Relaxed surfaces of Sr3Ni4As4 (Immm)

Miller indices refer to the conventional cell with roughly a = 4.2 Å, b = 4.3 Å, c = 24.2 Å. A slab's termination, or an adsorbate's site, needn't be the most stable one. Unless it was free, the lattice is the bulk crystal's, which may come from another functional.

A (001) slab (4 As, 4 Ni and 3 Sr atoms), relaxed in RPBE with the first 5 atoms held:
11
Lattice="4.2026 0 0 0 4.3801 0 0 0 26.2461" pbc="T T F"
Sr 2.101 0 11.393
As 0 2.19 12.581
Ni 0 0 13.809
Ni 2.101 2.19 13.846
As 2.101 0 15.073
Sr 0 0 7.968
As 2.101 2.19 8.955
Ni 0 2.19 10.187
Sr 0 2.19 16.303
Ni 2.101 0 17.513
As 0 0 18.465

A (001) slab with CO added as an adsorbate (8 As, 1 C, 8 Ni, 1 O and 6 Sr atoms), relaxed in RPBE with the first 16 atoms held:
24
Lattice="4.2026 4.3801 0 -4.2026 4.3801 0 0 0 26.2461" pbc="T T F"
Sr 0 0 6.718
Sr 0 4.38 6.718
As -2.101 2.19 7.705
As 2.101 2.19 7.705
Ni 0 2.19 8.937
Ni 0 6.57 8.937
Sr -2.101 4.38 10.143
Sr 2.101 4.38 10.143
As 0 2.19 11.331
As 0 6.57 11.331
Ni 0 0 12.559
Ni -2.101 2.19 12.596
Ni 2.101 2.19 12.596
Ni 0 4.38 12.559
As -2.101 4.38 13.823
As 2.101 4.38 13.823
Sr -0.009 2.178 15.116
Sr 0.009 6.558 15.116
Ni 2.101 4.436 16.302
As 0.12 4.311 17.364
As 4.082 4.311 17.364
Ni -2.101 4.841 17.53
C -2.101 5.851 18.985
O -2.101 6.409 19.995

A (001) slab with CO added as an adsorbate (8 As, 1 C, 8 Ni, 1 O and 6 Sr atoms), relaxed in RPBE with the first 16 atoms held:
24
Lattice="4.2026 4.3801 0 -4.2026 4.3801 0 0 0 26.2461" pbc="T T F"
Sr 0 0 6.718
Sr 0 4.38 6.718
As -2.101 2.19 7.705
As 2.101 2.19 7.705
Ni 0 2.19 8.937
Ni 0 6.57 8.937
Sr -2.101 4.38 10.143
Sr 2.101 4.38 10.143
As 0 2.19 11.331
As 0 6.57 11.331
Ni 0 0 12.559
Ni -2.101 2.19 12.596
Ni 2.101 2.19 12.596
Ni 0 4.38 12.559
As -2.101 4.38 13.823
As 2.101 4.38 13.823
Sr -0.024 2.18 15.08
Sr 0.024 6.56 15.078
Ni 2.102 4.415 16.199
Ni -2.101 4.675 16.807
As 0.146 4.285 17.32
As 4.057 4.282 17.32
C -2.103 5.618 18.301
O -2.104 6.127 19.339

A (001) slab with CO added as an adsorbate (8 As, 1 C, 8 Ni, 1 O and 6 Sr atoms), relaxed in RPBE with the first 16 atoms held:
24
Lattice="4.2026 4.3801 0 -4.2026 4.3801 0 0 0 26.2461" pbc="T T F"
As 0 0 6.531
As 0 4.38 6.531
Ni -2.101 4.38 7.483
Ni 2.101 4.38 7.483
Sr 0 2.19 8.693
Sr 0 6.57 8.693
As -2.101 4.38 9.923
As 2.101 4.38 9.923
Ni 0 0 11.187
Ni -2.101 2.19 11.15
Ni 2.101 2.19 11.15
Ni 0 4.38 11.187
As 0 2.19 12.415
As 0 6.57 12.415
Sr -2.101 4.38 13.603
Sr 2.101 4.38 13.603
Ni 0.002 2.19 14.85
Ni -0.032 6.57 14.838
As 2.09 6.57 15.875
As 2.079 2.19 16.056
Sr -0.013 4.397 17.218
Sr -0.013 8.743 17.218
C -2.014 2.19 18.049
O 1.068 6.57 18.633

A (001) slab (8 As, 8 Ni and 6 Sr atoms), relaxed in RPBE with the first 16 atoms held:
22
Lattice="4.2026 4.3801 0 -4.2026 4.3801 0 0 0 26.2461" pbc="T T F"
Sr 0 0 6.718
Sr 0 4.38 6.718
As -2.101 2.19 7.705
As 2.101 2.19 7.705
Ni 0 2.19 8.937
Ni 0 6.57 8.937
Sr -2.101 4.38 10.143
Sr 2.101 4.38 10.143
As 0 2.19 11.331
As 0 6.57 11.331
Ni 0 0 12.559
Ni -2.101 2.19 12.596
Ni 2.101 2.19 12.596
Ni 0 4.38 12.559
As -2.101 4.38 13.823
As 2.101 4.38 13.823
Sr 0 2.19 15.052
Sr 0 6.57 15.052
Ni -2.101 4.38 16.265
Ni 2.101 4.38 16.266
As -4.201 4.38 17.215
As -0.001 4.38 17.215
